Relaxed crystal structures

CuRe2O8 (P-1), relaxed in r2SCAN+rVV10:
{"group": "P-1", "cell": {"a": 5.15, "b": 5.206, "c": 6.944, "alpha": 91.59, "beta": 92.23, "gamma": 116.89}, "sites": [["Cu", "1a", 0, 0, 0], ["Re", "2i", 0.3341, 0.6723, 0.744], ["O", "2i", 0.0458, 0.7186, 0.8368], ["O", "2i", 0.3032, 0.3443, 0.8105], ["O", "2i", 0.3161, 0.676, 0.4989], ["O", "2i", 0.3324, 0.0503, 0.165]]}

CuCo2O4 (Imma), relaxed in r2SCAN+rVV10:
{"group": "Imma", "cell": {"a": 5.702, "b": 5.726, "c": 8.165}, "sites": [["Co", "4e", 0, 0.25, 0.1217], ["Cu", "4b", 0, 0, 0.5], ["Co", "4d", 0.25, 0.25, 0.75], ["O", "8h", 0, 0.9722, 0.2546], ["O", "8i", 0.2646, 0.25, 0.9822]]}

Cs2CuO3 (Cmcm), relaxed in r2SCAN+rVV10:
{"group": "Cmcm", "cell": {"a": 13.262, "b": 6.452, "c": 6.043}, "sites": [["Cs", "8g", 0.1528, 0.2632, 0.25], ["Cu", "4c", 0, 0.8325, 0.25], ["O", "4a", 0, 0, 0], ["O", "8g", 0.1197, 0.718, 0.25]]}

CsCuO2 (Fd-3m), relaxed in r2SCAN+rVV10:
{"group": "Fd-3m", "origin": 2, "cell": {"a": 8.355}, "sites": [["Cu", "8a", 0.125, 0.125, 0.125], ["Cs", "8b", 0.375, 0.375, 0.375], ["O", "16c", 0, 0, 0]]}

Cu2ZnO4 (Fd-3m), relaxed in r2SCAN+rVV10:
{"group": "Fd-3m", "origin": 2, "cell": {"a": 8.243}, "sites": [["Zn", "8a", 0.125, 0.125, 0.125], ["Cu", "16d", 0.5, 0.5, 0.5], ["O", "32e", 0.261, 0.261, 0.261]]}

LiCuO2 (R-3m), relaxed in r2SCAN+rVV10:
{"group": "R-3m", "cell": {"a": 2.879, "c": 14.139}, "sites": [["Li", "3a", 0, 0, 0], ["Cu", "3b", 0, 0, 0.5], ["O", "6c", 0, 0, 0.2434]]}

Cu2GeO5 (P-1), relaxed in r2SCAN+rVV10:
{"group": "P-1", "cell": {"a": 5.002, "b": 7.639, "c": 5.681, "alpha": 126.3, "beta": 72.01, "gamma": 109.47}, "sites": [["Cu", "2i", 0.4081, 0.8063, 0.0015], ["Cu", "2i", 0.7956, 0.6076, 0.0034], ["Ge", "2i", 0.9457, 0.1561, 0.3645], ["O", "2i", 0.2982, 0.104, 0.2452], ["O", "2i", 0.6959, 0.9007, 0.2469], ["O", "2i", 0.8906, 0.3036, 0.2422], ["O", "2i", 0.1048, 0.6957, 0.2405], ["O", "2i", 0.5038, 0.4844, 0.2127]]}

Cu2MgO4 (R-3m), relaxed in r2SCAN+rVV10:
{"group": "R-3m", "cell": {"a": 2.936, "c": 27.162}, "sites": [["Mg", "3a", 0, 0, 0], ["Cu", "6c", 0, 0, 0.2426], ["O", "6c", 0, 0, 0.3766], ["O", "6c", 0, 0, 0.1244]]}

Cu2MgO4 (C2/m), relaxed in r2SCAN+rVV10:
{"group": "C2/m", "cell": {"a": 9.778, "b": 2.911, "c": 5.001, "beta": 101.5}, "sites": [["Mg", "2d", 0, 0.5, 0.5], ["Cu", "4i", 0.2602, 0, 0.758], ["O", "4i", 0.6459, 0, 0.8601], ["O", "4i", 0.8683, 0, 0.6073]]}

Cu2Mg7O10 (C2/m), relaxed in r2SCAN+rVV10:
{"group": "C2/m", "cell": {"a": 9.853, "b": 2.94, "c": 12.754, "beta": 102.51}, "sites": [["Cu", "4i", 0.3084, 0, 0.0961], ["Mg", "4i", 0.5956, 0, 0.1859], ["Mg", "4i", 0.8992, 0, 0.2981], ["Mg", "4i", 0.1978, 0, 0.3977], ["Mg", "2d", 0, 0.5, 0.5], ["O", "4i", 0.6758, 0, 0.0527], ["O", "4i", 0.9463, 0, 0.1515], ["O", "4i", 0.2484, 0, 0.2438], ["O", "4i", 0.5499, 0, 0.3479], ["O", "4i", 0.8492, 0, 0.4485]]}

Cu2Mg2O5 (P-1), relaxed in r2SCAN+rVV10:
{"group": "P-1", "cell": {"a": 5.033, "b": 7.712, "c": 5.099, "alpha": 102.46, "beta": 100, "gamma": 109.34}, "sites": [["Cu", "2i", 0.4079, 0.7984, 0.0029], ["Cu", "2i", 0.7907, 0.5984, -0.0143], ["Mg", "1a", 0, 0, 0], ["Mg", "1g", 0, 0.5, 0.5], ["Mg", "2i", 0.8009, 0.0999, 0.4997], ["O", "2i", 0.4078, 0.038, 0.2348], ["O", "2i", 0.8082, 0.8505, 0.2322], ["O", "2i", 0.1794, 0.6456, 0.2274], ["O", "2i", 0.6053, 0.4455, 0.213], ["O", "2i", 0.9764, 0.2518, 0.2379]]}

LiCuO2 (R-3m), relaxed in HSE06+D3:
{"group": "R-3m", "cell": {"a": 2.846, "c": 13.952}, "sites": [["Li", "3a", 0, 0, 0], ["Cu", "3b", 0, 0, 0.5], ["O", "6c", 0, 0, 0.2436]]}
